Relaxed structures from a DFT study of interstitial H in amorphous In-Ga-Zn oxide (In:Ga:Zn = 10:1:1)

They can include metastable forms and reference structures, such as a clean host or a free molecule. Learned potentials proposed many of the starting structures, and made any amorphous part.

A periodic cell (Ga6HIn60O105Zn6, charge +1), relaxed in r2SCAN:
178
Lattice="13.4252 0 0 0 13.4252 0 0 0 13.4252" pbc="T T T"
O 5.852 0.293 0.249
O 11.452 12.414 0.211
In 10.427 3.269 0.272
O 12.382 3.972 0.306
In 0.444 2.47 0.508
O 1.923 0.434 0.647
O 0.826 6.334 0.57
In 9.075 6.059 0.733
O 3.166 9.288 0.826
O 9.867 1.376 0.903
In 2.676 7.211 0.952
O 11.061 6.855 1.139
In 3.955 13.238 1.085
In 6.209 2.268 1.261
O 0.99 11.081 1.436
O 4.181 1.978 1.548
O 3.912 5.551 1.484
In 7.301 12.726 1.518
In 3.076 3.686 1.69
In 12.835 5.394 1.74
In 5.921 5.955 1.743
In 12.39 10.577 1.711
O 9.487 4.288 1.821
O 10.457 9.7 1.791
In 5.554 9.793 1.913
In 11.183 0.21 1.988
O 13.048 1.329 2.086
O 1.065 3.77 2.167
O 5.521 11.944 2.301
O 6.355 4.012 2.526
In 0.99 13.102 2.493
O 9.037 12.444 2.649
O 7.173 1.121 2.671
O 7.962 6.345 2.663
O 5.575 7.741 2.705
In 2.31 10.037 2.762
O 2.92 12.232 2.774
O 7.447 9.668 2.859
O 2.295 7.765 2.96
In 11.133 7.887 2.993
O 12.444 12.257 2.998
O 12.814 9.064 3.127
In 9.28 10.496 3.424
In 8.278 4.327 3.461
O 12.606 6.381 3.544
Ga 7.639 7.957 3.535
O 4.282 9.864 3.661
In 0.369 2.618 3.806
O 11.998 3.658 3.853
In 8.618 0.701 4.03
O 10.679 0.879 3.976
O 1.725 1.066 3.99
O 3.577 3.446 3.998
H 3.529 2.476 4.065
O 9.483 8.385 4.14
Zn 5.359 4.089 4.228
In 4.437 11.983 4.21
In 3.991 7.806 4.282
In 0.634 7.909 4.403
O 1.602 9.75 4.702
O 8.871 2.82 4.9
O 4.567 5.773 4.908
O 4.486 0.655 5.046
Zn 10.902 2.591 5.029
O 10.284 11.325 5.039
In 11.694 12.781 5.027
O 0.978 4.101 5.176
O 6.957 4.615 5.237
In 12.571 5.126 5.316
O 7.132 7.701 5.288
Ga 2.649 0.508 5.507
In 2.688 5.057 5.567
O 2.337 7.144 5.605
O 0.178 12.594 5.573
O 7.981 13.306 5.786
O 5.49 11.521 5.917
O 8.079 10.092 6.012
O 2.8 12.123 5.964
O 13.234 6.927 6.121
O 12.078 1.478 6.288
O 4.664 8.149 6.342
In 6.145 9.592 6.318
In 1.001 10.821 6.339
In 6.065 0.314 6.416
Ga 7.871 3.456 6.397
In 6.014 6.306 6.425
O 11.094 4.2 6.503
O 10.545 7.056 6.48
In 8.958 8.311 6.473
In 9.079 11.713 6.733
O 1.885 1.362 6.926
O 12.722 9.629 6.876
Ga 12.084 7.967 7.134
O 6.759 2.224 7.19
In 0.095 0.314 7.349
In 2.789 7.926 7.495
O 8.555 4.668 7.577
In 3.929 11.395 7.638
O 2.702 5.048 7.662
O 10.885 12.39 7.65
In 11.892 2.859 7.915
O 0.121 4.132 7.869
O 7.165 7.533 7.916
O 2.364 9.93 7.851
In 10.425 5.6 7.975
O 5.715 4.956 8.149
O 10.149 9.36 8.111
In 1.86 3.013 8.222
Zn 11.843 10.768 8.208
O 0.299 11.89 8.207
O 5.214 13.046 8.168
O 5.645 10.179 8.338
O 8.23 12.094 8.62
O 3.765 2.444 8.801
O 12.196 7.01 8.752
O 0.07 1.682 9.005
In 5.884 2.877 9.009
In 0.547 5.715 9.02
O 10.582 1.705 9.075
In 7.556 5.749 9.114
O 4.145 7.345 9.121
Zn 6.452 11.824 9.2
O 1.479 7.559 9.273
In 9.79 13.21 9.295
In 3.949 5.241 9.367
O 3.099 12.037 9.512
O 10.974 4.262 9.59
In 5.972 8.484 9.553
In 3.93 0.495 9.665
O 9.434 6.601 9.661
In 1.305 11.033 9.778
In 9.705 8.769 10.025
O 12.599 10.2 10.028
O 7.59 3.808 10.14
O 2.043 4.49 10.247
O 5.769 1.261 10.291
In 9.429 2.896 10.431
In 13.116 8.223 10.519
In 12.293 1.377 10.645
O 6.427 6.5 10.735
O 7.687 9.057 10.709
In 3.045 8.086 10.809
O 11.254 12.948 10.832
O 8.7 0.836 10.896
O 4.766 4.011 10.874
In 11.011 5.781 11.078
O 13.184 6.045 11.055
O 4.658 9.358 11.059
O 6.3 11.835 11.152
O 2.883 1.114 11.339
O 1.504 9.406 11.273
Zn 3.149 3.015 11.422
O 11.17 7.857 11.361
O 9.974 10.28 11.704
O 0.833 12.01 11.74
In 6.838 0.569 11.859
O 10.814 2.231 11.869
In 6.52 4.452 11.898
In 12.039 11.276 11.856
Zn 7.392 7.474 12.058
In 7.942 10.65 12.139
Ga 4.994 10.835 12.105
O 0.158 1.383 12.2
In 1.352 5.325 12.225
Ga 1.591 0.212 12.253
O 2.957 6.697 12.283
O 9.693 4.857 12.402
In 10.01 0.205 12.57
O 7.054 2.675 12.849
O 3.609 11.777 12.866
In 1.862 10.537 13.041
O 2.161 3.557 13.066
O 8.26 12.528 13.051
O 12.565 9.71 13.159
O 8.734 7.949 13.272
In 10.676 8.72 13.27
O 6.958 5.834 13.39
O 6.243 10.184 13.377

A periodic cell (Ga6HIn60O105Zn6, charge +1), relaxed in HSE06:
178
Lattice="13.4252 0 0 0 13.4252 0 0 0 13.4252" pbc="T T T"
O 11.435 12.452 0.191
O 5.838 0.291 0.251
In 10.428 3.285 0.269
O 12.373 3.971 0.326
In 0.446 2.497 0.478
O 0.861 6.335 0.547
O 1.942 0.431 0.622
In 9.082 6.06 0.74
O 3.036 9.271 0.807
O 9.894 1.395 0.897
In 2.701 7.203 0.962
O 11.072 6.863 1.132
In 3.953 13.224 1.064
In 6.187 2.28 1.261
O 3.93 5.528 1.433
O 0.992 11.115 1.437
O 4.175 1.976 1.541
In 7.294 12.755 1.515
In 3.085 3.685 1.655
In 12.855 5.431 1.685
In 5.926 5.977 1.742
In 12.411 10.581 1.717
O 9.47 4.295 1.816
O 10.486 9.712 1.792
In 11.229 0.251 1.957
O 13.084 1.338 2.05
In 5.64 9.784 1.982
O 1.087 3.771 2.136
O 5.563 11.924 2.326
O 6.352 4.029 2.516
In 1.012 13.113 2.456
O 7.213 1.161 2.634
O 5.452 7.744 2.628
O 7.956 6.345 2.688
In 2.313 10.036 2.74
O 8.991 12.423 2.654
O 2.944 12.247 2.751
O 7.484 9.595 2.946
O 2.307 7.738 2.975
In 11.18 7.883 2.974
O 12.45 12.277 2.97
O 12.854 9.041 3.079
In 9.311 10.495 3.41
In 8.265 4.306 3.453
O 12.62 6.351 3.501
Ga 7.816 7.921 3.639
O 4.267 9.873 3.648
In 0.41 2.636 3.773
O 10.674 0.867 3.944
O 12.022 3.604 3.884
In 8.621 0.687 4.008
O 1.69 1.042 3.994
O 3.577 3.453 3.984
H 3.545 2.488 4.061
O 9.588 8.399 4.145
Zn 5.354 4.109 4.216
In 4.432 11.982 4.203
In 3.997 7.812 4.271
In 0.658 7.903 4.375
O 1.57 9.763 4.67
O 8.872 2.824 4.902
O 4.572 5.787 4.914
Zn 10.903 2.561 5.047
O 10.24 11.378 5.03
In 11.692 12.775 4.977
O 4.467 0.639 5.059
O 1.002 4.11 5.163
O 6.958 4.607 5.233
In 12.584 5.102 5.274
O 7.205 7.677 5.346
Ga 2.626 0.487 5.5
In 2.697 5.081 5.56
O 2.347 7.16 5.635
O 0.135 12.568 5.596
O 7.933 13.322 5.747
O 5.467 11.51 5.911
O 13.201 6.923 6.035
O 2.778 12.109 5.95
O 8.088 10.08 6.105
O 12.024 1.449 6.328
O 4.702 8.147 6.317
In 6.146 9.611 6.325
In 0.979 10.802 6.332
In 6.044 0.327 6.426
Ga 7.864 3.456 6.4
In 6.033 6.303 6.419
O 11.145 4.221 6.526
O 10.508 7.095 6.557
In 8.921 8.329 6.7
In 9.042 11.767 6.721
O 1.844 1.334 6.912
O 12.702 9.612 6.895
Ga 12.109 7.933 7.109
O 6.741 2.234 7.197
In 0.055 0.289 7.356
In 2.827 7.951 7.495
O 8.563 4.66 7.583
O 2.752 4.973 7.631
In 3.909 11.399 7.621
O 10.833 12.363 7.689
O 2.369 9.929 7.809
In 11.902 2.852 7.928
O 0.151 4.102 7.923
In 10.431 5.587 7.982
O 7.174 7.533 7.964
O 5.736 4.97 8.141
In 1.887 2.994 8.158
O 10.093 9.389 8.231
Zn 11.803 10.744 8.224
O 0.287 11.868 8.201
O 5.185 13.037 8.154
O 5.628 10.169 8.344
O 8.168 12.212 8.576
O 12.242 7.001 8.736
O 3.755 2.413 8.8
O 0.026 1.644 9.006
In 5.873 2.87 9.022
O 10.557 1.716 9.075
In 0.564 5.694 9.053
In 7.568 5.734 9.128
O 4.152 7.351 9.119
Zn 6.431 11.823 9.207
In 3.964 5.252 9.338
O 1.5 7.54 9.258
In 9.763 13.228 9.299
O 3.07 12.041 9.484
O 10.977 4.269 9.598
In 5.976 8.488 9.572
In 3.921 0.479 9.662
O 9.446 6.592 9.671
In 1.278 11.06 9.788
In 9.691 8.748 10.11
O 12.586 10.205 10.053
O 7.594 3.801 10.15
O 2.084 4.542 10.248
O 5.761 1.235 10.279
In 9.429 2.897 10.423
In 13.118 8.224 10.468
In 12.271 1.364 10.652
O 6.444 6.485 10.74
O 4.782 4.007 10.827
In 3.039 8.098 10.803
O 7.671 9.053 10.752
O 11.219 12.95 10.838
O 8.685 0.849 10.918
In 11.027 5.78 11.081
O 13.199 6.048 11.058
O 4.665 9.336 11.077
O 1.502 9.422 11.237
O 6.295 11.812 11.172
O 2.872 1.112 11.319
Zn 3.142 3.02 11.379
O 11.197 7.852 11.371
O 0.823 12.022 11.738
O 9.954 10.266 11.752
In 6.819 0.578 11.861
O 10.804 2.243 11.863
In 6.505 4.466 11.89
In 12.008 11.284 11.862
Zn 7.37 7.476 12.092
Ga 5 10.803 12.136
Ga 1.581 0.226 12.24
O 0.152 1.397 12.188
In 1.4 5.356 12.205
In 7.93 10.66 12.165
O 2.979 6.727 12.279
O 9.726 4.878 12.42
In 9.987 0.223 12.573
O 6.982 2.686 12.843
O 3.61 11.74 12.878
O 2.157 3.567 13.034
In 1.826 10.539 13.029
O 8.243 12.542 13.054
O 12.555 9.745 13.17
O 8.765 7.927 13.273
In 10.691 8.718 13.282
O 6.96 5.831 13.395
O 6.252 10.16 13.412

A periodic cell (Ga6HIn60O105Zn6, charge +1), relaxed in r2SCAN:
178
Lattice="13.4252 0 0 0 13.4252 0 0 0 13.4252" pbc="T T T"
O 6.368 10.488 0.075
In 10.392 3.291 0.201
O 11.459 12.459 0.15
O 5.89 0.29 0.284
O 12.357 3.946 0.32
In 0.417 2.438 0.524
O 1.873 0.396 0.702
O 0.794 6.284 0.656
O 9.831 1.396 0.831
In 9.038 6.075 0.756
O 3.236 9.278 0.91
In 2.645 7.165 1.034
O 11.003 6.884 1.135
In 3.916 13.205 1.171
In 6.174 2.223 1.269
In 7.142 12.331 1.3
O 0.966 11.029 1.43
O 3.839 5.478 1.608
O 4.17 1.917 1.688
In 5.844 5.94 1.734
In 12.355 10.589 1.693
O 9.387 4.255 1.794
In 12.811 5.293 1.832
O 10.41 9.736 1.76
In 3.008 3.601 1.863
In 11.129 0.248 1.951
In 5.375 9.799 1.959
O 12.969 1.333 2.105
O 0.995 3.711 2.238
O 5.349 11.954 2.337
O 6.268 3.978 2.538
O 8.794 12.444 2.552
In 0.907 13.095 2.578
O 7.875 6.35 2.655
O 5.497 7.748 2.686
O 7.349 9.705 2.839
In 2.232 10.003 2.797
O 2.786 12.182 2.864
O 6.848 1.137 3.009
O 2.22 7.755 3.001
In 11.102 7.929 2.968
O 12.334 12.277 2.952
O 12.768 9.14 3.189
In 8.185 4.341 3.446
In 9.217 10.496 3.375
H 6.032 0.997 3.548
O 12.56 6.452 3.531
Ga 7.52 7.978 3.491
O 11.886 3.804 3.702
O 4.218 9.863 3.775
O 1.722 1.174 3.872
In 0.192 2.591 3.918
O 10.586 0.892 3.976
In 8.56 0.505 4.075
O 9.41 8.386 4.105
O 3.517 3.392 4.299
Zn 5.273 4.116 4.255
In 3.884 7.815 4.364
In 4.104 11.978 4.446
In 0.555 7.911 4.465
Zn 10.728 2.72 4.766
O 8.74 2.772 4.837
O 1.688 9.649 4.774
O 4.717 0.665 4.852
Ga 3.15 1.669 4.917
O 4.509 5.812 4.925
O 10.153 11.511 4.907
O 0.819 4.2 5.146
In 11.732 12.834 5.089
O 7.022 7.71 5.248
O 6.913 4.634 5.261
In 12.431 5.226 5.29
O 0.24 12.34 5.331
In 2.613 5.004 5.607
O 2.245 7.093 5.688
O 12.631 1.421 5.821
O 7.977 13.267 5.907
O 5.439 11.531 5.958
O 13.061 7.013 6.141
O 8.07 10.005 6.074
O 2.75 12.189 6.241
In 6.097 9.589 6.288
Ga 7.805 3.411 6.374
O 11.133 3.973 6.433
In 5.932 6.299 6.443
O 4.603 8.148 6.418
In 8.883 8.146 6.411
In 1.063 10.701 6.388
In 6.042 0.26 6.474
O 10.465 6.85 6.463
O 2.3 1.795 6.568
In 9.098 11.615 6.727
In 0.967 0.217 6.809
O 12.747 9.625 6.949
O 6.673 2.203 7.177
Ga 11.89 8.023 7.232
O 10.922 12.408 7.477
In 12.206 2.545 7.552
O 8.595 4.483 7.62
In 2.744 7.848 7.581
O 2.743 5.056 7.717
In 3.943 11.357 7.768
O 0.145 4.08 7.935
O 7.165 7.45 7.881
In 10.483 5.402 7.966
O 10.25 9.126 7.969
O 2.375 9.864 7.996
O 0.454 12.02 8.113
O 5.714 4.927 8.19
Zn 12.069 10.98 8.154
In 1.945 3.019 8.28
O 5.28 13.011 8.26
O 5.689 10.146 8.359
O 0.336 1.509 8.749
O 8.407 11.921 8.709
O 12.192 6.981 8.79
O 10.814 1.692 8.909
O 3.783 2.375 8.958
In 5.893 2.866 9.042
In 0.5 5.659 9.111
In 7.595 5.689 9.088
O 4.153 7.342 9.208
Zn 6.569 11.78 9.172
In 9.913 13.219 9.203
O 1.492 7.485 9.368
In 3.97 5.241 9.455
O 11.039 4.264 9.648
O 9.452 6.554 9.621
In 5.995 8.441 9.557
O 3.186 11.99 9.666
In 4.035 0.441 9.824
In 1.332 11.067 9.77
In 9.745 8.716 9.932
O 12.68 10.249 9.975
O 7.646 3.766 10.157
In 9.55 2.874 10.275
O 2.069 4.468 10.326
O 5.858 1.276 10.354
In 12.464 1.396 10.453
In 13.146 8.232 10.503
O 7.74 9.047 10.642
O 6.475 6.481 10.709
O 11.379 12.972 10.727
O 8.793 0.867 10.75
O 4.806 4.01 10.95
In 3.085 8.095 10.901
In 11.01 5.795 11.084
O 13.187 6.04 11.128
O 6.321 11.847 11.117
O 4.771 9.303 11.207
O 11.184 7.878 11.324
O 1.535 9.413 11.31
O 3.009 1.08 11.502
Zn 3.173 3.007 11.501
O 10.023 10.286 11.599
O 10.915 2.23 11.773
In 12.069 11.292 11.824
O 0.864 12.015 11.757
In 6.966 0.61 11.887
In 6.607 4.417 11.911
Zn 7.441 7.44 12.012
In 8.007 10.695 11.984
O 0.231 1.439 12.105
Ga 5.051 10.879 12.129
Ga 1.613 0.215 12.289
In 1.343 5.3 12.307
O 9.666 4.909 12.418
O 2.943 6.7 12.374
In 10.113 0.27 12.46
O 7.118 2.648 12.919
O 3.646 11.764 12.923
O 8.328 12.581 12.915
O 12.522 9.72 13.146
In 1.902 10.54 13.064
O 2.167 3.529 13.156
In 10.653 8.718 13.233
O 8.703 7.974 13.26
O 6.923 5.825 13.402

A periodic cell (Ga6HIn60O105Zn6, charge +1), relaxed in HSE06:
178
Lattice="13.4252 0 0 0 13.4252 0 0 0 13.4252" pbc="T T T"
O 6.391 10.449 0.059
In 10.361 3.302 0.222
O 11.445 12.487 0.155
O 5.904 0.298 0.318
O 12.3 4.027 0.314
In 0.346 2.552 0.418
O 0.855 6.378 0.523
O 1.957 0.349 0.682
In 9.038 6.071 0.757
O 9.858 1.405 0.858
O 3.285 9.284 0.913
In 2.708 7.205 0.997
O 11.018 6.901 1.134
In 3.947 13.171 1.165
In 6.184 2.228 1.308
In 7.124 12.273 1.268
O 1.001 10.988 1.418
In 3.035 3.64 1.481
O 3.887 5.49 1.48
O 4.168 1.973 1.64
In 12.803 5.515 1.641
In 12.391 10.579 1.721
O 9.367 4.266 1.796
In 5.884 5.919 1.772
O 10.43 9.751 1.777
In 11.247 0.303 1.91
O 13.061 1.389 2.011
In 5.384 9.763 1.963
O 1.076 3.814 2.057
O 5.343 11.909 2.296
In 0.984 13.155 2.546
O 6.28 3.977 2.59
O 8.689 12.407 2.579
O 7.902 6.339 2.676
O 5.492 7.725 2.674
O 7.348 9.671 2.84
In 2.252 10.007 2.803
O 2.807 12.194 2.873
O 12.442 12.316 2.921
O 2.241 7.743 2.978
In 11.091 7.932 2.986
O 6.82 1.201 3.078
O 12.765 9.095 3.164
In 9.204 10.496 3.356
In 8.219 4.319 3.485
O 12.545 6.406 3.468
Ga 7.564 7.965 3.515
H 6.013 1.02 3.607
In 0.339 2.751 3.717
O 11.922 3.672 3.8
O 4.212 9.837 3.768
O 10.592 0.821 3.888
O 1.714 1.236 3.891
In 8.566 0.514 4.032
O 9.421 8.405 4.101
Zn 5.289 4.033 4.319
In 3.903 7.794 4.345
In 0.573 7.89 4.434
In 4.126 11.934 4.462
O 1.599 9.669 4.732
O 3.647 3.296 4.827
O 4.666 0.603 4.912
Zn 10.856 2.549 4.924
O 8.825 2.773 4.873
O 4.556 5.821 4.876
O 10.145 11.484 4.905
In 11.702 12.801 5.028
Ga 3.079 1.573 5.098
O 0.901 4.26 5.055
In 12.468 5.173 5.242
O 6.965 4.62 5.279
O 7.061 7.725 5.269
O 0.189 12.425 5.442
In 2.679 5.021 5.635
O 2.273 7.11 5.693
O 5.549 11.535 5.906
O 8.004 13.315 5.875
O 12.256 1.363 6.088
O 13.034 6.989 6.054
O 8.082 10.012 6.17
O 2.816 11.995 6.164
In 6.105 9.599 6.284
Ga 7.847 3.392 6.395
In 5.97 6.294 6.409
O 4.634 8.143 6.394
In 1.067 10.746 6.375
In 6.066 0.242 6.462
O 11.154 4.084 6.49
O 10.446 6.919 6.485
In 8.883 8.184 6.482
O 2.131 1.593 6.7
In 9.075 11.672 6.722
O 12.778 9.606 6.934
In 0.563 0.29 7.022
O 6.7 2.19 7.201
Ga 11.922 8.011 7.192
In 2.774 7.894 7.559
O 10.87 12.331 7.583
In 12.063 2.678 7.732
O 8.607 4.478 7.652
O 2.728 5.052 7.724
In 3.927 11.337 7.762
O 0.173 4.073 7.913
O 7.178 7.434 7.893
In 10.464 5.465 7.971
O 10.301 9.141 8.048
O 2.35 9.861 8.019
In 1.933 3.007 8.237
O 5.725 4.928 8.165
Zn 12.005 10.871 8.18
O 0.41 11.979 8.169
O 5.239 13.008 8.223
O 5.661 10.134 8.351
O 12.225 6.967 8.745
O 8.326 12.005 8.677
O 0.207 1.558 8.848
O 10.716 1.677 8.992
O 3.75 2.39 8.978
In 5.887 2.86 9.038
In 0.541 5.675 9.045
In 7.593 5.674 9.095
O 4.165 7.358 9.181
Zn 6.516 11.785 9.167
In 9.863 13.2 9.246
In 3.992 5.267 9.405
O 1.506 7.495 9.356
In 6.017 8.436 9.541
O 11.026 4.248 9.624
O 9.458 6.542 9.638
O 3.166 11.983 9.642
In 4.01 0.426 9.782
In 1.326 11.048 9.786
In 9.759 8.695 9.971
O 12.684 10.218 10.023
O 7.63 3.763 10.181
O 5.819 1.265 10.348
In 9.517 2.877 10.317
O 2.093 4.52 10.274
In 12.389 1.357 10.526
In 13.144 8.208 10.467
O 7.749 9.037 10.645
O 6.49 6.478 10.706
O 8.758 0.873 10.818
O 11.319 12.952 10.776
O 4.816 4.03 10.893
In 3.103 8.13 10.857
In 11.026 5.773 11.073
O 13.196 6.029 11.068
O 6.321 11.84 11.12
O 4.799 9.293 11.183
Zn 3.158 2.99 11.313
O 11.203 7.852 11.338
O 1.559 9.415 11.323
O 2.952 1.073 11.427
O 10.012 10.266 11.622
O 10.885 2.238 11.81
In 12.069 11.292 11.847
O 0.863 12.008 11.767
In 6.924 0.625 11.896
In 6.573 4.432 11.912
Zn 7.429 7.447 12.028
In 8.004 10.703 11.959
O 0.195 1.399 12.141
Ga 5.072 10.849 12.124
In 1.422 5.39 12.185
Ga 1.61 0.21 12.293
O 3.018 6.741 12.329
O 9.688 4.914 12.422
In 10.064 0.265 12.5
O 7.049 2.666 12.932
O 3.678 11.743 12.904
O 8.301 12.566 12.916
O 2.12 3.547 12.971
In 1.936 10.548 13.06
In 10.647 8.737 13.238
O 12.488 9.743 13.176
O 8.729 7.943 13.263
O 6.924 5.815 13.412

A periodic cell (Ga6HIn60O105Zn6, charge -1), relaxed in r2SCAN:
178
Lattice="13.4252 0 0 0 13.4252 0 0 0 13.4252" pbc="T T T"
O 6.911 5.827 0.015
O 6.321 10.434 0.068
O 11.441 12.418 0.13
O 5.732 0.327 0.188
In 10.418 3.278 0.154
O 12.384 3.908 0.301
In 0.418 2.367 0.518
O 0.742 6.233 0.647
O 1.832 0.428 0.672
O 9.891 1.4 0.792
In 9.066 6.034 0.773
O 2.963 9.204 0.795
In 2.568 7.133 1.003
In 6.088 2.285 1.226
O 11.053 6.821 1.189
In 3.887 13.208 1.155
O 0.945 11.111 1.443
In 7.19 12.662 1.363
O 3.84 5.505 1.589
O 4.107 1.951 1.703
In 12.378 10.569 1.678
In 2.98 3.639 1.834
O 9.405 4.221 1.778
In 12.762 5.26 1.842
In 5.849 5.987 1.772
O 10.467 9.668 1.758
In 11.083 0.177 1.935
In 5.58 9.903 1.998
O 12.941 1.295 2.114
O 0.975 3.691 2.222
O 7.205 1.126 2.449
O 5.428 12.03 2.357
O 9.012 12.456 2.455
O 6.242 4.022 2.552
In 0.895 13.082 2.587
O 7.943 6.362 2.71
O 5.601 7.796 2.732
In 2.248 9.992 2.722
O 2.807 12.202 2.835
O 2.256 7.709 3.008
In 11.141 7.912 2.998
O 7.439 9.74 2.976
O 12.299 12.238 2.954
O 12.824 9.115 3.168
In 9.316 10.557 3.306
In 8.181 4.328 3.413
O 12.59 6.437 3.559
Ga 7.599 7.989 3.555
O 4.222 9.885 3.647
O 11.884 3.805 3.698
In 8.543 0.696 3.858
O 1.71 1.182 3.855
In 0.184 2.582 3.903
O 10.595 0.899 3.984
O 9.485 8.455 4.169
Zn 5.266 4.122 4.269
In 3.915 7.858 4.349
O 3.518 3.403 4.369
In 4.135 11.995 4.414
In 0.601 7.897 4.467
O 1.733 9.656 4.727
Zn 10.763 2.696 4.798
O 8.751 2.808 4.823
O 4.62 0.636 4.937
Ga 3.11 1.67 4.942
O 4.538 5.847 4.921
O 10.2 11.439 4.948
In 11.734 12.824 5.045
O 0.84 4.201 5.113
O 6.916 4.666 5.245
In 12.452 5.199 5.305
O 7.132 7.794 5.335
O 0.25 12.357 5.278
O 7.743 13.175 5.449
In 2.627 5.017 5.612
O 2.285 7.109 5.69
O 12.573 1.411 5.834
O 5.389 11.446 5.968
O 13.137 6.956 6.162
O 2.722 12.184 6.235
In 1.063 10.701 6.341
In 6.027 0.279 6.438
Ga 7.803 3.448 6.353
O 11.119 3.966 6.432
In 5.97 6.334 6.442
O 10.505 6.869 6.436
O 4.624 8.167 6.403
In 9.018 8.28 6.436
In 6.155 9.574 6.417
O 8.107 10.101 6.526
O 2.207 1.797 6.561
In 8.993 11.911 6.581
In 0.93 0.189 6.831
O 12.773 9.573 6.868
O 6.693 2.213 7.132
Ga 11.961 7.968 7.234
In 12.151 2.514 7.588
O 8.562 4.553 7.583
In 2.76 7.853 7.585
O 10.813 12.311 7.55
O 2.697 5.056 7.723
In 3.942 11.358 7.742
O 0.123 4.029 7.915
In 10.458 5.423 7.944
O 7.106 7.484 7.945
H 8.299 13.218 7.872
O 2.361 9.86 7.973
O 10.398 9.079 8.055
Zn 11.932 10.837 8.098
O 0.357 11.967 8.052
O 5.693 4.942 8.178
In 1.919 2.975 8.301
O 5.37 12.958 8.25
O 5.646 10.145 8.443
O 0.309 1.457 8.748
O 12.206 6.903 8.774
O 10.775 1.615 8.911
O 3.796 2.338 8.876
In 5.891 2.895 8.991
In 0.515 5.617 9.074
In 7.581 5.724 9.106
O 4.137 7.331 9.225
Zn 6.625 11.75 9.218
In 9.725 13.109 9.24
O 1.48 7.453 9.34
In 3.937 5.231 9.445
O 10.988 4.247 9.6
O 9.446 6.589 9.599
In 5.968 8.441 9.638
O 3.08 12.066 9.552
In 1.269 11.061 9.707
O 8.475 11.47 9.72
In 4.076 0.419 9.797
O 12.626 10.211 9.944
In 9.702 8.792 9.987
O 7.635 3.79 10.124
In 9.526 2.839 10.238
O 5.869 1.309 10.277
O 2.034 4.392 10.294
In 12.415 1.302 10.434
In 13.13 8.201 10.468
O 11.293 12.927 10.731
O 8.736 0.91 10.776
O 6.471 6.448 10.772
O 7.7 8.968 10.77
O 4.767 4.005 10.928
In 3.042 8.078 10.915
In 10.983 5.786 11.033
O 13.165 5.992 11.091
O 4.704 9.29 11.24
O 1.482 9.404 11.224
O 6.101 11.93 11.156
O 11.192 7.854 11.318
O 3.014 1.059 11.464
Zn 3.163 2.982 11.498
O 10.914 2.222 11.732
O 0.815 12.014 11.699
O 10.037 10.204 11.751
In 8.002 10.879 11.764
In 12.014 11.251 11.804
In 6.884 0.646 11.869
In 6.572 4.463 11.884
O 0.231 1.423 12.058
Zn 7.413 7.469 12.109
Ga 4.988 10.861 12.215
Ga 1.613 0.19 12.251
In 1.27 5.238 12.294
O 2.874 6.631 12.33
In 10.082 0.266 12.444
O 9.681 4.902 12.408
O 7.028 2.691 12.865
O 8.257 12.656 12.911
In 1.747 10.507 13.022
O 3.528 11.721 12.962
O 2.152 3.508 13.143
O 12.601 9.699 13.135
In 10.675 8.685 13.237
O 8.753 7.894 13.334
